Relaxed structures from a DFT study of an adlayer of NH3 on Si-terminated C49-TiSi2(021) (axes a < c < b)

They can include metastable forms and reference structures, such as a clean host or a free molecule. Learned potentials proposed many of the starting structures, and made any amorphous part.

A slab (H21N7Si60Ti30), relaxed in rev-vdW-DF2 with the first 50 atoms held:
118
Lattice="11.7086 0 0 -1.6479 11.592 0 0 0 25" pbc="T T F"
Si 1.822 2.099 6
Si 10.859 4.418 6
Si 8.188 6.736 6
Si 5.517 9.055 6
Si 2.845 11.373 6
Si 8.806 2.053 6.371
Si 6.135 4.371 6.371
Si 3.464 6.689 6.371
Si 0.793 9.008 6.371
Si 9.83 11.326 6.371
Ti 7.108 0.096 7.026
Ti 4.437 2.414 7.026
Ti 1.766 4.732 7.026
Ti -0.906 7.051 7.026
Ti 8.132 9.369 7.026
Ti 11.299 2.226 7.299
Ti 8.627 4.544 7.299
Ti 5.956 6.863 7.299
Ti 3.285 9.181 7.299
Ti 0.614 11.499 7.299
Si 9.6 0.269 7.954
Si 6.929 2.587 7.954
Si 4.258 4.906 7.954
Si 1.586 7.224 7.954
Si -1.085 9.543 7.954
Si 4.876 0.222 8.325
Si 2.205 2.541 8.325
Si -0.466 4.859 8.325
Si 8.571 7.177 8.325
Si 5.9 9.496 8.325
Si 0.732 0.844 9.162
Si 9.77 3.162 9.162
Si 7.098 5.481 9.162
Si 4.427 7.799 9.162
Si 1.756 10.117 9.162
Si 7.717 0.797 9.533
Si 5.045 3.115 9.533
Si 2.374 5.434 9.533
Si -0.297 7.752 9.533
Si 8.74 10.07 9.533
Ti 3.347 1.158 10.188
Ti 0.676 3.477 10.188
Ti 9.713 5.795 10.188
Ti 7.042 8.114 10.188
Ti 4.371 10.432 10.188
Ti 10.209 0.97 10.46
Ti 7.538 3.289 10.46
Ti 4.866 5.607 10.46
Ti 2.195 7.926 10.46
Ti -0.476 10.244 10.46
Si 5.858 1.335 11.183
Si 3.159 3.674 11.189
Si 0.528 5.973 11.18
Si 9.535 8.279 11.162
Si 6.865 10.633 11.172
Si 7.473 5.92 11.443
Si 1.141 1.308 11.469
Si 10.163 3.6 11.47
Si 4.805 8.252 11.478
Si 2.165 10.584 11.467
Si 8.685 1.901 12.345
Si 5.999 4.226 12.344
Si 0.686 8.857 12.257
Si 9.708 11.2 12.313
Si 3.339 6.558 12.375
Si 3.949 1.862 12.849
Si 1.23 4.172 12.949
Si 10.375 6.417 12.899
Si 7.585 8.88 12.887
Si 4.975 11.099 12.914
Ti 11.283 2.13 13.249
Ti 8.557 4.503 13.209
Ti 5.941 6.811 13.24
Ti 0.589 11.453 13.212
Ti 3.195 9.163 13.258
Ti 10.212 9.025 13.555
Ti 6.491 2.074 13.76
Ti 3.799 4.399 13.76
Ti 1.147 6.769 13.78
Ti 7.521 11.37 13.801
Si 8.424 7.005 14.125
Si 4.68 0.045 14.287
Si 2.039 2.298 14.297
Si 10.931 4.515 14.429
Si 5.651 9.212 14.385
Si 9.082 2.374 14.605
Si 6.334 4.608 14.619
Si 3.755 7.022 14.65
Si 0.862 9.219 14.617
Si 10.073 11.431 14.601
N 6.403 1.81 16.072
N 3.59 4.219 16.072
N 0.981 6.438 16.102
N 8.671 6.77 16.083
N 7.437 11.091 16.113
H 9.459 6.093 16.164
H 6.727 0.864 16.293
H 2.608 4.325 16.345
H 0.772 5.454 16.318
H 7.943 10.212 16.262
H 5.435 1.86 16.405
H 3.856 3.272 16.356
H 0.168 6.984 16.408
H 1.908 10.688 16.437
H 6.483 10.921 16.447
H 7.819 6.331 16.471
H 6.986 2.493 16.573
H 4.165 4.91 16.573
H 1.826 6.758 16.594
H 8.893 7.639 16.584
N 1.192 9.95 16.572
H 9.544 0.233 16.685
H 11.442 1.714 16.857
H 0.321 10.387 16.899
H 1.529 9.271 17.263
H 10.312 2.679 17.515
N 10.755 1.761 17.622
H 11.28 1.782 18.5

A slab (H21N7Si60Ti30), relaxed in rev-vdW-DF2 with the first 50 atoms held:
118
Lattice="11.7086 0 0 -1.6479 11.592 0 0 0 25" pbc="T T F"
Si 1.822 2.099 6
Si 10.859 4.418 6
Si 8.188 6.736 6
Si 5.517 9.055 6
Si 2.845 11.373 6
Si 8.806 2.053 6.371
Si 6.135 4.371 6.371
Si 3.464 6.689 6.371
Si 0.793 9.008 6.371
Si 9.83 11.326 6.371
Ti 7.108 0.096 7.026
Ti 4.437 2.414 7.026
Ti 1.766 4.732 7.026
Ti -0.906 7.051 7.026
Ti 8.132 9.369 7.026
Ti 11.299 2.226 7.299
Ti 8.627 4.544 7.299
Ti 5.956 6.863 7.299
Ti 3.285 9.181 7.299
Ti 0.614 11.499 7.299
Si 9.6 0.269 7.954
Si 6.929 2.587 7.954
Si 4.258 4.906 7.954
Si 1.586 7.224 7.954
Si -1.085 9.543 7.954
Si 4.876 0.222 8.325
Si 2.205 2.541 8.325
Si -0.466 4.859 8.325
Si 8.571 7.177 8.325
Si 5.9 9.496 8.325
Si 0.732 0.844 9.162
Si 9.77 3.162 9.162
Si 7.098 5.481 9.162
Si 4.427 7.799 9.162
Si 1.756 10.117 9.162
Si 7.717 0.797 9.533
Si 5.045 3.115 9.533
Si 2.374 5.434 9.533
Si -0.297 7.752 9.533
Si 8.74 10.07 9.533
Ti 3.347 1.158 10.188
Ti 0.676 3.477 10.188
Ti 9.713 5.795 10.188
Ti 7.042 8.114 10.188
Ti 4.371 10.432 10.188
Ti 10.209 0.97 10.46
Ti 7.538 3.289 10.46
Ti 4.866 5.607 10.46
Ti 2.195 7.926 10.46
Ti -0.476 10.244 10.46
Si 5.879 1.33 11.171
Si 3.155 3.663 11.15
Si 0.519 5.994 11.165
Si 9.548 8.268 11.164
Si 6.856 10.641 11.173
Si 1.117 1.273 11.44
Si 7.477 5.929 11.445
Si 10.145 3.595 11.472
Si 4.809 8.273 11.486
Si 2.173 10.556 11.482
Si 6.021 4.236 12.337
Si 3.323 6.569 12.274
Si 0.691 8.85 12.273
Si 9.707 11.188 12.339
Si 8.677 1.907 12.373
Si 4.021 1.827 12.843
Si 7.616 8.888 12.838
Si 10.387 6.386 12.946
Si 1.157 4.247 12.962
Si 4.946 11.114 12.962
Ti 11.287 2.121 13.232
Ti 8.524 4.517 13.226
Ti 5.931 6.834 13.225
Ti 0.584 11.453 13.205
Ti 3.222 9.103 13.319
Ti 3.793 4.43 13.534
Ti 10.217 9.014 13.558
Ti 7.517 11.359 13.749
Ti 6.489 2.091 13.756
Ti 1.199 6.779 13.8
Si 2.042 2.341 14.048
Si 8.42 7.019 14.119
Si 5.734 9.24 14.335
Si 4.626 0.013 14.366
Si 10.859 4.399 14.508
Si 6.187 4.634 14.649
Si 3.685 6.791 14.635
Si 0.87 9.247 14.635
Si -1.616 11.428 14.648
Si 9.135 2.422 14.653
N 2.247 2.413 16.015
N 6.386 1.878 16.083
H 9.494 6.042 16.114
N 0.852 6.457 16.103
N 8.689 6.705 16.065
N 7.357 11.17 16.064
H 3.068 1.821 16.236
H 0.635 5.466 16.285
H 0.017 7.002 16.345
H 7.838 10.3 16.316
H 6.32 0.894 16.365
H 1.401 2.002 16.443
H 5.529 2.346 16.396
H 2.402 3.37 16.36
H 7.852 6.209 16.421
H 6.383 11.08 16.372
H 9.459 0.369 16.54
H 7.197 2.33 16.527
H 8.879 7.553 16.613
H 5.044 7.941 16.56
H 1.877 10.613 16.607
H 1.635 6.769 16.687
N 4.457 7.094 16.668
N 1.08 9.954 16.651
H 5.072 6.28 16.804
H 0.214 10.482 16.828
H 1.225 9.265 17.398
H 3.834 7.198 17.478

A slab (H21N7Si60Ti30), relaxed in rev-vdW-DF2 with the first 50 atoms held:
118
Lattice="11.7086 0 0 -1.6479 11.592 0 0 0 25" pbc="T T F"
Si 1.822 2.099 6
Si 10.859 4.418 6
Si 8.188 6.736 6
Si 5.517 9.055 6
Si 2.845 11.373 6
Si 8.806 2.053 6.371
Si 6.135 4.371 6.371
Si 3.464 6.689 6.371
Si 0.793 9.008 6.371
Si 9.83 11.326 6.371
Ti 7.108 0.096 7.026
Ti 4.437 2.414 7.026
Ti 1.766 4.732 7.026
Ti -0.906 7.051 7.026
Ti 8.132 9.369 7.026
Ti 11.299 2.226 7.299
Ti 8.627 4.544 7.299
Ti 5.956 6.863 7.299
Ti 3.285 9.181 7.299
Ti 0.614 11.499 7.299
Si 9.6 0.269 7.954
Si 6.929 2.587 7.954
Si 4.258 4.906 7.954
Si 1.586 7.224 7.954
Si -1.085 9.543 7.954
Si 4.876 0.222 8.325
Si 2.205 2.541 8.325
Si -0.466 4.859 8.325
Si 8.571 7.177 8.325
Si 5.9 9.496 8.325
Si 0.732 0.844 9.162
Si 9.77 3.162 9.162
Si 7.098 5.481 9.162
Si 4.427 7.799 9.162
Si 1.756 10.117 9.162
Si 7.717 0.797 9.533
Si 5.045 3.115 9.533
Si 2.374 5.434 9.533
Si -0.297 7.752 9.533
Si 8.74 10.07 9.533
Ti 3.347 1.158 10.188
Ti 0.676 3.477 10.188
Ti 9.713 5.795 10.188
Ti 7.042 8.114 10.188
Ti 4.371 10.432 10.188
Ti 10.209 0.97 10.46
Ti 7.538 3.289 10.46
Ti 4.866 5.607 10.46
Ti 2.195 7.926 10.46
Ti -0.476 10.244 10.46
Si 9.535 8.298 11.135
Si 5.83 1.361 11.152
Si 3.167 3.658 11.181
Si 0.531 5.961 11.16
Si 6.88 10.607 11.17
Si 1.133 1.306 11.468
Si 10.151 3.62 11.479
Si 7.46 5.967 11.511
Si 4.838 8.226 11.521
Si 2.178 10.567 11.471
Si 8.677 1.911 12.339
Si 5.995 4.24 12.332
Si 3.338 6.537 12.349
Si 0.695 8.847 12.262
Si 9.707 11.203 12.319
Si 10.346 6.459 12.755
Si 4.947 11.164 12.778
Si 3.92 1.838 12.857
Si 1.257 4.131 12.89
Si 7.637 8.796 12.921
Ti 11.248 2.148 13.241
Ti 0.588 11.421 13.196
Ti 8.557 4.527 13.274
Ti 3.229 9.123 13.291
Ti 5.93 6.833 13.497
Ti 10.231 9.03 13.596
Ti 6.463 2.038 13.746
Ti 3.775 4.357 13.771
Ti 1.077 6.724 13.771
Ti 7.524 11.36 13.8
Si 4.678 0 14.27
Si 1.978 2.241 14.311
Si 10.995 4.607 14.274
Si 8.682 7.045 14.334
Si 5.662 9.471 14.256
Si 9.018 2.313 14.604
Si 6.296 4.472 14.612
Si 3.536 6.877 14.631
Si 0.888 9.201 14.618
Si -1.612 11.5 14.597
N 6.209 7.205 16.004
N 6.389 1.724 16.068
N 3.513 4.123 16.086
N 0.755 6.474 16.097
N 7.556 11.037 16.131
H 7.121 7.629 16.229
H 8.072 10.158 16.249
H 6.694 0.763 16.252
H 2.52 4.234 16.316
H -0.174 6.875 16.278
H 5.425 1.787 16.412
H 3.755 3.166 16.363
H 0.703 5.487 16.375
H 5.465 7.8 16.39
H 6.181 6.283 16.459
H 1.849 10.69 16.471
H 6.616 10.875 16.508
H 6.991 2.377 16.587
H 4.065 4.794 16.636
N 1.157 9.929 16.591
H 9.684 0.176 16.689
H 1.466 6.952 16.668
H 11.356 1.921 16.771
H 0.263 10.337 16.89
H 1.496 9.267 17.298
N 10.765 1.813 17.607
H 10.216 2.675 17.662
H 11.39 1.803 18.418

A slab (H21N7Si60Ti30), relaxed in rev-vdW-DF2 with the first 50 atoms held:
118
Lattice="11.7086 0 0 -1.6479 11.592 0 0 0 25" pbc="T T F"
Si 1.822 2.099 6
Si 10.859 4.418 6
Si 8.188 6.736 6
Si 5.517 9.055 6
Si 2.845 11.373 6
Si 8.806 2.053 6.371
Si 6.135 4.371 6.371
Si 3.464 6.689 6.371
Si 0.793 9.008 6.371
Si 9.83 11.326 6.371
Ti 7.108 0.096 7.026
Ti 4.437 2.414 7.026
Ti 1.766 4.732 7.026
Ti -0.906 7.051 7.026
Ti 8.132 9.369 7.026
Ti 11.299 2.226 7.299
Ti 8.627 4.544 7.299
Ti 5.956 6.863 7.299
Ti 3.285 9.181 7.299
Ti 0.614 11.499 7.299
Si 9.6 0.269 7.954
Si 6.929 2.587 7.954
Si 4.258 4.906 7.954
Si 1.586 7.224 7.954
Si -1.085 9.543 7.954
Si 4.876 0.222 8.325
Si 2.205 2.541 8.325
Si -0.466 4.859 8.325
Si 8.571 7.177 8.325
Si 5.9 9.496 8.325
Si 0.732 0.844 9.162
Si 9.77 3.162 9.162
Si 7.098 5.481 9.162
Si 4.427 7.799 9.162
Si 1.756 10.117 9.162
Si 7.717 0.797 9.533
Si 5.045 3.115 9.533
Si 2.374 5.434 9.533
Si -0.297 7.752 9.533
Si 8.74 10.07 9.533
Ti 3.347 1.158 10.188
Ti 0.676 3.477 10.188
Ti 9.713 5.795 10.188
Ti 7.042 8.114 10.188
Ti 4.371 10.432 10.188
Ti 10.209 0.97 10.46
Ti 7.538 3.289 10.46
Ti 4.866 5.607 10.46
Ti 2.195 7.926 10.46
Ti -0.476 10.244 10.46
Si 0.513 5.962 11.143
Si 9.526 8.302 11.144
Si 5.846 1.34 11.188
Si 3.193 3.656 11.168
Si 6.865 10.63 11.165
Si 1.138 1.289 11.477
Si 10.149 3.582 11.456
Si 7.461 5.913 11.454
Si 4.815 8.263 11.473
Si 2.168 10.598 11.476
Si 3.352 6.548 12.32
Si 0.688 8.887 12.253
Si 9.701 11.192 12.316
Si 8.679 1.9 12.361
Si 6.003 4.222 12.361
Si 10.351 6.532 12.834
Si 3.925 1.854 12.901
Si 1.324 4.122 12.892
Si 7.592 8.844 12.883
Si 4.978 11.101 12.893
Ti 11.265 2.142 13.244
Ti 8.601 4.511 13.243
Ti 5.88 6.819 13.242
Ti 3.216 9.146 13.234
Ti 0.588 11.42 13.254
Ti 1.131 6.745 13.559
Ti 10.212 9.027 13.564
Ti 6.478 2.066 13.75
Ti 3.825 4.407 13.763
Ti 7.507 11.355 13.763
Si -0.656 4.633 14.145
Si 8.371 6.955 14.141
Si 4.688 -0.001 14.273
Si 1.994 2.275 14.375
Si 5.663 9.239 14.368
Si 9.039 2.337 14.639
Si 6.388 4.643 14.638
Si 3.563 6.957 14.615
Si 0.872 9.092 14.648
Si 10.055 11.459 14.606
N 6.289 1.861 16.059
H 0.562 3.832 16.138
N 3.638 4.265 16.107
N -0.267 4.462 16.091
N 8.171 7.325 16.087
H 7.424 8.048 16.14
N 7.367 11.155 16.109
H 6.543 0.907 16.338
H 5.307 1.984 16.327
H 3.517 3.292 16.412
H 2.793 4.783 16.372
H 2.482 9.844 16.405
H 8.011 10.403 16.378
H 6.425 10.881 16.41
H 10.644 3.984 16.545
H 9.034 7.666 16.532
N 1.514 9.504 16.514
H 9.312 0.431 16.574
H 6.875 2.539 16.566
H 4.444 4.699 16.574
H -0.063 5.359 16.552
H 7.828 6.468 16.553
H 1.981 0.865 16.864
H 0.964 10.256 17.007
H 1.529 8.643 17.072
H 0.74 0.115 17.615
N 1.758 0.234 17.651
H 1.979 0.734 18.517

A slab (H24N8Si60Ti30), relaxed in rev-vdW-DF2 with the first 50 atoms held:
122
Lattice="11.7086 0 0 -1.6479 11.592 0 0 0 25" pbc="T T F"
Si 1.822 2.099 6
Si 10.859 4.418 6
Si 8.188 6.736 6
Si 5.517 9.055 6
Si 2.845 11.373 6
Si 8.806 2.053 6.371
Si 6.135 4.371 6.371
Si 3.464 6.689 6.371
Si 0.793 9.008 6.371
Si 9.83 11.326 6.371
Ti 7.108 0.096 7.026
Ti 4.437 2.414 7.026
Ti 1.766 4.732 7.026
Ti -0.906 7.051 7.026
Ti 8.132 9.369 7.026
Ti 11.299 2.226 7.299
Ti 8.627 4.544 7.299
Ti 5.956 6.863 7.299
Ti 3.285 9.181 7.299
Ti 0.614 11.499 7.299
Si 9.6 0.269 7.954
Si 6.929 2.587 7.954
Si 4.258 4.906 7.954
Si 1.586 7.224 7.954
Si -1.085 9.543 7.954
Si 4.876 0.222 8.325
Si 2.205 2.541 8.325
Si -0.466 4.859 8.325
Si 8.571 7.177 8.325
Si 5.9 9.496 8.325
Si 0.732 0.844 9.162
Si 9.77 3.162 9.162
Si 7.098 5.481 9.162
Si 4.427 7.799 9.162
Si 1.756 10.117 9.162
Si 7.717 0.797 9.533
Si 5.045 3.115 9.533
Si 2.374 5.434 9.533
Si -0.297 7.752 9.533
Si 8.74 10.07 9.533
Ti 3.347 1.158 10.188
Ti 0.676 3.477 10.188
Ti 9.713 5.795 10.188
Ti 7.042 8.114 10.188
Ti 4.371 10.432 10.188
Ti 10.209 0.97 10.46
Ti 7.538 3.289 10.46
Ti 4.866 5.607 10.46
Ti 2.195 7.926 10.46
Ti -0.476 10.244 10.46
Si 5.829 1.354 11.15
Si 3.192 3.643 11.15
Si 0.515 5.973 11.142
Si 9.543 8.297 11.128
Si 6.864 10.624 11.142
Si 1.123 1.309 11.475
Si 10.13 3.636 11.514
Si 7.488 5.93 11.545
Si 4.845 8.222 11.514
Si 2.161 10.57 11.475
Si 8.672 1.916 12.345
Si 6.006 4.222 12.331
Si 3.348 6.537 12.345
Si 0.683 8.851 12.265
Si 9.69 11.196 12.265
Si 3.919 1.817 12.843
Si 1.306 4.127 12.779
Si 10.344 6.459 12.82
Si 7.61 8.832 12.82
Si 4.926 11.148 12.778
Ti 0.548 11.424 13.218
Ti 11.236 2.158 13.264
Ti 3.227 9.11 13.264
Ti 8.587 4.523 13.496
Ti 5.941 6.82 13.496
Ti 10.224 9.082 13.626
Ti 6.45 2.012 13.736
Ti 3.756 4.351 13.736
Ti 1.1 6.732 13.743
Ti 7.534 11.311 13.743
Si -0.506 4.604 14.214
Si 5.653 9.421 14.215
Si 1.987 2.27 14.258
Si 8.589 7.199 14.253
Si 2.992 11.56 14.258
Si 8.982 2.158 14.631
Si 6.193 4.438 14.618
Si 3.543 6.878 14.631
Si 0.917 9.204 14.61
Si 10.008 11.477 14.611
N 8.913 4.788 16.031
N 6.156 7.179 16.031
N 6.301 1.667 16.063
N 3.435 4.155 16.064
N 0.764 6.543 16.112
N 7.396 10.951 16.112
H 6.545 0.688 16.247
H 2.43 4.253 16.247
H 9.124 5.771 16.261
H -0.129 7.026 16.277
H 7.101 7.521 16.261
H 8.001 10.135 16.277
H 5.329 1.78 16.372
H 3.689 3.211 16.374
H 9.677 4.196 16.383
H 0.631 5.56 16.378
H 5.466 7.856 16.382
H 6.442 10.679 16.379
H 8.033 4.529 16.497
H 6.019 6.273 16.498
H 1.937 10.626 16.546
N 0.286 0.643 16.639
H 1.213 1.094 16.553
H 6.916 2.28 16.617
H 3.951 4.854 16.617
N 1.612 9.649 16.635
H 9.352 0.149 16.696
H 1.502 6.959 16.696
H 11.306 1.393 16.786
H 2.445 9.065 16.794
H 0.954 9.55 17.415
H -1.379 11.578 17.426

A slab (H24N8Si60Ti30), relaxed in rev-vdW-DF2 with the first 50 atoms held:
122
Lattice="11.7086 0 0 -1.6479 11.592 0 0 0 25" pbc="T T F"
Si 1.822 2.099 6
Si 10.859 4.418 6
Si 8.188 6.736 6
Si 5.517 9.055 6
Si 2.845 11.373 6
Si 8.806 2.053 6.371
Si 6.135 4.371 6.371
Si 3.464 6.689 6.371
Si 0.793 9.008 6.371
Si 9.83 11.326 6.371
Ti 7.108 0.096 7.026
Ti 4.437 2.414 7.026
Ti 1.766 4.732 7.026
Ti -0.906 7.051 7.026
Ti 8.132 9.369 7.026
Ti 11.299 2.226 7.299
Ti 8.627 4.544 7.299
Ti 5.956 6.863 7.299
Ti 3.285 9.181 7.299
Ti 0.614 11.499 7.299
Si 9.6 0.269 7.954
Si 6.929 2.587 7.954
Si 4.258 4.906 7.954
Si 1.586 7.224 7.954
Si -1.085 9.543 7.954
Si 4.876 0.222 8.325
Si 2.205 2.541 8.325
Si -0.466 4.859 8.325
Si 8.571 7.177 8.325
Si 5.9 9.496 8.325
Si 0.732 0.844 9.162
Si 9.77 3.162 9.162
Si 7.098 5.481 9.162
Si 4.427 7.799 9.162
Si 1.756 10.117 9.162
Si 7.717 0.797 9.533
Si 5.045 3.115 9.533
Si 2.374 5.434 9.533
Si -0.297 7.752 9.533
Si 8.74 10.07 9.533
Ti 3.347 1.158 10.188
Ti 0.676 3.477 10.188
Ti 9.713 5.795 10.188
Ti 7.042 8.114 10.188
Ti 4.371 10.432 10.188
Ti 10.209 0.97 10.46
Ti 7.538 3.289 10.46
Ti 4.866 5.607 10.46
Ti 2.195 7.926 10.46
Ti -0.476 10.244 10.46
Si 5.838 1.362 11.143
Si 3.164 3.663 11.179
Si 0.527 5.964 11.161
Si 9.538 8.277 11.172
Si 6.879 10.618 11.158
Si 1.147 1.29 11.466
Si 10.157 3.605 11.467
Si 7.449 5.955 11.482
Si 4.841 8.228 11.513
Si 2.164 10.573 11.477
Si 5.992 4.245 12.337
Si 3.341 6.537 12.339
Si 0.689 8.857 12.276
Si 9.7 11.181 12.263
Si 8.694 1.93 12.393
Si 3.936 1.841 12.835
Si 10.367 6.418 12.835
Si 4.947 11.184 12.78
Si 1.242 4.147 12.885
Si 7.626 8.876 12.885
Ti 11.292 2.117 13.213
Ti 8.549 4.532 13.218
Ti 0.577 11.431 13.239
Ti 3.244 9.136 13.273
Ti 5.971 6.854 13.472
Ti 10.215 9.061 13.617
Ti 6.474 2.059 13.722
Ti 3.78 4.373 13.745
Ti 1.114 6.725 13.741
Ti 7.549 11.38 13.755
Si 5.667 9.476 14.237
Si 4.683 0.025 14.27
Si 2.021 2.283 14.258
Si 10.978 4.471 14.343
Si 8.58 7.065 14.25
Si 6.312 4.495 14.621
Si 3.574 6.903 14.617
Si 0.897 9.187 14.626
Si 10.021 11.451 14.61
Si 9.157 2.455 14.674
N 6.439 1.748 16.033
H 9.879 5.794 15.975
N 6.192 7.3 16.04
N 3.542 4.138 16.065
N 9 6.344 16.148
N 0.91 6.444 16.099
N 7.364 11.154 16.119
H 6.655 0.766 16.236
H 3.768 3.172 16.327
H 2.557 4.269 16.314
H 0.647 5.47 16.301
H 5.291 7.715 16.318
H 8.025 10.397 16.337
H 5.492 1.907 16.388
H 0.132 7.046 16.392
H 6.936 7.935 16.355
H 6.429 10.828 16.392
H 1.272 1.047 16.54
H 7.108 2.36 16.522
H 8.301 5.65 16.463
H 6.279 6.385 16.508
H 2.077 10.561 16.533
H 9.258 0.414 16.642
N 0.322 0.65 16.615
H 4.124 4.793 16.607
H 1.762 6.706 16.615
N 1.703 9.603 16.637
H 11.381 1.44 16.732
H 2.507 8.971 16.753
H 9.159 7.063 16.866
H 0.252 0.007 17.411
H 1.081 9.541 17.45

A slab (H24N8Si60Ti30), relaxed in rev-vdW-DF2 with the first 50 atoms held:
122
Lattice="11.7086 0 0 -1.6479 11.592 0 0 0 25" pbc="T T F"
Si 1.822 2.099 6
Si 10.859 4.418 6
Si 8.188 6.736 6
Si 5.517 9.055 6
Si 2.845 11.373 6
Si 8.806 2.053 6.371
Si 6.135 4.371 6.371
Si 3.464 6.689 6.371
Si 0.793 9.008 6.371
Si 9.83 11.326 6.371
Ti 7.108 0.096 7.026
Ti 4.437 2.414 7.026
Ti 1.766 4.732 7.026
Ti -0.906 7.051 7.026
Ti 8.132 9.369 7.026
Ti 11.299 2.226 7.299
Ti 8.627 4.544 7.299
Ti 5.956 6.863 7.299
Ti 3.285 9.181 7.299
Ti 0.614 11.499 7.299
Si 9.6 0.269 7.954
Si 6.929 2.587 7.954
Si 4.258 4.906 7.954
Si 1.586 7.224 7.954
Si -1.085 9.543 7.954
Si 4.876 0.222 8.325
Si 2.205 2.541 8.325
Si -0.466 4.859 8.325
Si 8.571 7.177 8.325
Si 5.9 9.496 8.325
Si 0.732 0.844 9.162
Si 9.77 3.162 9.162
Si 7.098 5.481 9.162
Si 4.427 7.799 9.162
Si 1.756 10.117 9.162
Si 7.717 0.797 9.533
Si 5.045 3.115 9.533
Si 2.374 5.434 9.533
Si -0.297 7.752 9.533
Si 8.74 10.07 9.533
Ti 3.347 1.158 10.188
Ti 0.676 3.477 10.188
Ti 9.713 5.795 10.188
Ti 7.042 8.114 10.188
Ti 4.371 10.432 10.188
Ti 10.209 0.97 10.46
Ti 7.538 3.289 10.46
Ti 4.866 5.607 10.46
Ti 2.195 7.926 10.46
Ti -0.476 10.244 10.46
Si 0.524 5.941 11.124
Si 9.527 8.306 11.126
Si 5.828 1.363 11.158
Si 3.186 3.653 11.173
Si 6.873 10.622 11.155
Si 1.139 1.286 11.48
Si 10.152 3.592 11.46
Si 7.431 5.931 11.491
Si 4.844 8.229 11.517
Si 2.172 10.591 11.48
Si 0.697 8.878 12.248
Si 5.985 4.221 12.343
Si 3.361 6.54 12.34
Si 9.691 11.19 12.265
Si 8.685 1.918 12.375
Si 10.354 6.542 12.722
Si 4.947 11.171 12.786
Si 3.911 1.838 12.891
Si 1.293 4.106 12.872
Si 7.616 8.877 12.927
Ti 11.254 2.131 13.232
Ti 8.596 4.521 13.256
Ti 3.24 9.137 13.261
Ti 0.579 11.4 13.259
Ti 1.092 6.704 13.539
Ti 5.92 6.845 13.503
Ti 10.22 9.071 13.55
Ti 6.471 2.041 13.73
Ti 3.796 4.375 13.751
Ti 7.541 11.378 13.776
Si 8.507 6.97 14.115
Si -0.654 4.664 14.19
Si 1.972 2.247 14.344
Si 5.651 9.467 14.265
Si 3.034 11.581 14.269
Si 6.356 4.487 14.624
Si 3.409 6.9 14.649
Si 0.885 9.053 14.632
Si 10.035 11.461 14.616
Si 9.05 2.356 14.665
H 10.253 7.002 15.859
H 0.681 3.624 16.021
N 9.223 7.014 16.018
N 6.19 7.197 16.021
N 6.3 1.787 16.051
N 3.625 4.174 16.111
N -0.134 4.278 16.116
N 7.345 11.175 16.141
H 6.527 0.821 16.309
H 5.323 1.932 16.325
H 5.201 7.312 16.289
H 6.685 8.043 16.332
H 3.419 3.201 16.37
H 2.837 4.757 16.416
H 7.987 10.423 16.424
H 6.395 10.873 16.39
H 6.551 6.359 16.501
H 9.015 7.883 16.537
N 1.671 9.394 16.543
H 2.153 10.309 16.506
H 9.229 0.455 16.637
H 1.309 0.95 16.591
H 6.906 2.44 16.568
H 10.8 3.771 16.579
H 4.475 4.503 16.586
H 8.944 6.185 16.574
N 0.457 0.376 16.717
H 0.141 5.108 16.658
H 2.387 8.657 16.651
H 11.448 0.955 17.171
H 1.01 9.352 17.328
H -0.992 11.153 17.307
